Relaxed surfaces of V12CuGe3 (Pmmm)

Miller indices refer to the conventional cell with roughly a = 4.7 Å, b = 4.7 Å, c = 9.4 Å. A slab's termination, or an adsorbate's site, needn't be the most stable one. Unless it was free, the lattice is the bulk crystal's, which may come from another functional.

A (114) slab (6 Cu, 18 Ge and 72 V atoms), relaxed in PBEsol:
96
Lattice="6.6387 0 0 -0.0758 16.2498 0 0 0 25.1186" pbc="T T F"
V 5.837 3.335 7.525
V 5.756 11.453 7.548
V 0.837 15.558 7.539
V 0.871 7.388 7.609
Ge 3.337 6.61 7.715
Ge 3.312 14.791 7.736
V 5.089 0.495 7.815
Ge 3.36 2.592 7.777
Cu 3.259 10.725 7.815
V 1.66 4.542 7.864
V 4.967 8.574 7.889
V 1.589 12.696 7.862
V 0.702 2.06 8.288
V 5.975 6.105 8.268
V 0.697 10.187 8.322
V 5.896 14.244 8.295
V 2.433 8.763 9.127
V 2.481 0.627 9.174
V 4.221 4.698 9.2
V 4.167 12.831 9.182
V 4.981 10.092 9.596
V 1.614 14.171 9.615
V 5.022 1.989 9.677
V 1.669 6.041 9.668
Ge 0.017 4.049 9.807
Cu -0.012 8.108 9.778
Ge -0.032 12.184 9.807
Ge -0.045 16.242 9.81
V 2.504 3.394 10.127
V 4.136 7.433 10.101
V 2.431 11.492 10.122
V 4.104 15.568 10.128
V 5.804 6.084 11.13
V 0.871 2.013 11.174
V 0.809 10.116 11.153
V 5.757 14.18 11.153
Ge 3.334 1.324 11.571
Cu 3.332 5.405 11.573
V 1.675 7.402 11.58
Ge 3.289 9.45 11.574
V 4.918 11.461 11.599
Ge 3.289 13.506 11.58
V 1.647 15.563 11.642
V 4.949 3.398 11.659
V 5.804 0.665 12.128
V 0.85 4.705 12.145
V 5.77 8.791 12.094
V 0.807 12.871 12.114
V 2.488 3.385 12.974
V 4.173 7.426 12.991
V 2.455 11.47 13.005
V 4.131 15.55 13.024
V 1.664 0.689 13.539
Cu 0.006 2.686 13.545
V 5.028 4.693 13.459
Ge 0.004 6.767 13.547
V 1.615 8.778 13.476
Ge -0.026 10.835 13.538
V 4.983 12.88 13.52
Ge -0.026 14.89 13.545
V 2.467 6.078 13.945
V 4.173 2.007 13.988
V 4.145 10.16 13.966
V 2.454 14.225 13.966
V 5.841 0.658 15.018
V 0.834 4.697 14.991
V 5.797 8.773 14.991
V 0.831 12.849 14.996
Ge 3.321 4.042 15.312
Ge 3.307 8.099 15.308
Ge 3.294 12.157 15.312
Cu 3.274 16.233 15.34
V 4.955 6.102 15.442
V 1.67 2.05 15.45
V 1.648 10.17 15.504
V 4.92 14.249 15.523
V 5.756 3.393 15.918
V 0.857 7.464 15.945
V 5.734 11.51 15.937
V 0.829 15.577 15.992
V 2.636 6.031 16.831
V 4.005 10.097 16.823
V 2.566 14.154 16.797
V 4.002 1.986 16.851
V 4.934 15.767 17.23
V 1.679 3.549 17.254
Ge -0.022 5.499 17.341
V 4.888 7.596 17.303
V 1.674 11.645 17.256
Cu 0.003 13.616 17.304
Ge 0.001 1.481 17.403
Ge 6.589 9.55 17.383
V 2.468 0.703 17.51
V 4.14 4.756 17.594
V 2.425 8.782 17.579
V 4.146 12.888 17.571

A (113) slab (5 Cu, 15 Ge and 60 V atoms), relaxed in PBEsol with the first 29 atoms held:
80
Lattice="6.6387 0 0 3.2625 13.6723 0 0 0 25.9295" pbc="T T F"
V 4.951 12.423 10.943
V 5.788 7.036 11.249
V 4.159 0.198 11.251
Ge 3.3 10.445 11.263
V 8.289 8.386 11.497
V 0.854 3.018 11.832
Cu 3.319 6.42 11.829
V 5.785 9.822 11.826
V 4.988 4.454 12.161
Ge 3.338 2.395 12.395
V 7.489 5.804 12.409
V 9.119 12.641 12.407
V 1.688 0.417 12.715
V 4.154 8.627 12.95
V 5.823 1.795 12.983
Ge 6.62 12.047 12.966
V 8.289 10.005 13.218
V 2.488 4.618 13.524
Ge 6.639 8.027 13.538
V 4.121 11.453 13.525
V 4.988 5.969 13.771
V 4.192 0.601 14.106
Cu 6.658 4.002 14.103
V 2.484 7.404 14.101
V 1.688 2.036 14.436
V 4.189 3.386 14.683
V 5.818 10.224 14.682
Ge 3.3 13.649 14.669
V 8.289 11.672 14.989
Cu 3.28 11.162 7.425
V 7.598 8.064 7.531
V 5.1 9.048 7.688
Ge 3.376 7.117 7.824
V 7.228 10.605 7.99
V 5.742 3.872 8.064
V 1.646 5.081 8.24
Ge 3.316 3.096 8.421
V 5.951 6.688 8.499
V 4.138 13.529 8.542
V 5.13 1.074 8.692
V 0.703 2.648 9.027
V 2.417 9.419 8.966
Ge 6.613 12.886 9.003
V 4.997 10.752 9.204
V 4.188 5.361 9.535
V 9.164 12.326 9.54
Cu 6.637 8.831 9.673
V 1.657 6.802 9.779
V 2.457 1.381 10.127
V 4.159 8.232 10.09
Ge 6.639 4.829 10.201
V 5.002 2.771 10.395
V 2.483 4.241 10.653
V 7.47 11.053 10.656
Ge 6.653 0.8 10.764
Ge 3.325 9.616 15.155
V 7.494 6.183 15.279
V 5.761 13.04 15.302
V 4.979 7.648 15.536
Ge 3.34 5.591 15.729
V 7.526 9.048 15.807
V 5.828 2.175 15.867
Cu 3.337 1.602 16.243
V 1.681 3.622 16.154
V 5.798 5.058 16.401
V 4.049 11.764 16.394
V 8.258 13.359 16.733
V 2.646 7.775 16.906
Ge 6.628 11.213 16.949
V 0.929 0.977 16.97
V 4.867 9.335 17.213
V 9.132 10.587 17.35
V 4.04 3.74 17.434
Ge 6.67 7.328 17.509
V 1.696 5.346 17.689
V 4.241 6.55 17.865
V 6.039 13.533 17.925
Ge 6.618 3.302 18.123
V 4.838 1.412 18.225
V 2.401 2.393 18.39

A (001) slab (4 Cu, 12 Ge and 48 V atoms), relaxed in PBEsol with the first 34 atoms held:
64
Lattice="6.6387 0 0 0.0379 6.6386 0 0 0 33.2975" pbc="T T F"
V 4.988 1.66 12.075
V 1.688 4.979 12.075
Cu 3.319 0 13.18
V 0.851 0.846 13.18
V 2.488 2.474 13.18
Cu 0.019 3.319 13.18
V 4.189 4.165 13.18
V 5.826 5.793 13.18
V 4.988 1.66 14.286
V 1.688 4.979 14.286
Ge 0 0 15.526
V 2.484 0.84 15.509
V 0.854 2.48 15.509
Ge 3.338 3.319 15.526
V 5.823 4.159 15.509
V 4.192 5.799 15.509
V 4.988 1.66 16.649
V 1.688 4.979 16.649
Ge 3.319 0 17.865
V 0.82 0.816 17.865
V 2.518 2.504 17.865
Ge 0.019 3.319 17.865
V 4.159 4.135 17.865
V 5.856 5.823 17.865
V 4.988 1.66 19.08
V 1.688 4.979 19.08
Ge 0 0 20.203
V 2.484 0.84 20.22
V 0.854 2.48 20.22
Ge 3.338 3.319 20.203
V 5.823 4.159 20.22
V 4.192 5.799 20.22
V 4.988 1.66 21.443
V 1.688 4.979 21.443
V 1.688 4.979 7.454
Ge 3.356 0.036 8.396
Ge 6.621 3.283 8.396
V 0.827 0.756 8.613
V 2.511 2.564 8.613
V 4.099 4.142 8.613
V 5.916 5.816 8.613
V 4.988 1.66 9.535
V 1.688 4.979 9.63
V 2.495 0.836 10.829
V 0.844 2.483 10.829
V 5.826 4.149 10.829
V 4.189 5.809 10.829
Ge 6.622 0.017 10.897
Ge 3.355 3.303 10.897
Cu 0.025 3.325 22.514
Cu 3.352 6.633 22.514
V 0.861 0.841 22.573
V 2.477 2.478 22.573
V 4.184 4.175 22.573
V 5.831 5.782 22.573
V 4.988 1.66 23.777
V 1.688 4.979 23.847
V 2.556 0.844 24.735
V 0.782 2.476 24.735
V 5.818 4.087 24.735
V 4.197 5.871 24.735
Ge 3.287 3.37 25.026
Ge 0.089 6.587 25.026
V 4.988 1.66 25.899

A (001) slab (2 Cu, 6 Ge and 24 V atoms), relaxed in PBEsol with the first 16 atoms held:
32
Lattice="4.6809 0 0 0 4.7076 0 0 0 32.0817" pbc="T T F"
V 0 1.199 11.964
Cu 2.34 2.354 11.964
V 0 3.508 11.964
V 2.34 0 13.07
Ge 0 0 14.31
V 1.156 2.354 14.293
V 3.525 2.354 14.293
V 2.34 0 15.433
V 0 1.157 16.649
Ge 2.34 2.354 16.649
V 0 3.551 16.649
V 2.34 0 17.865
Ge 0 0 18.987
V 1.156 2.354 19.004
V 3.525 2.354 19.004
V 2.34 0 20.228
Ge 2.34 2.354 7.243
V 0 1.125 7.434
V 0 3.583 7.434
V 2.34 0 8.327
V 1.168 2.354 9.629
V 3.513 2.354 9.629
Ge 0 0 9.695
V 2.34 0 10.853
Cu 2.34 2.354 21.317
V 0 1.205 21.361
V 0 3.503 21.361
V 2.34 0 22.594
V 1.202 2.354 23.573
V 3.479 2.354 23.573
Ge 0 0 23.754
V 2.34 0 24.718
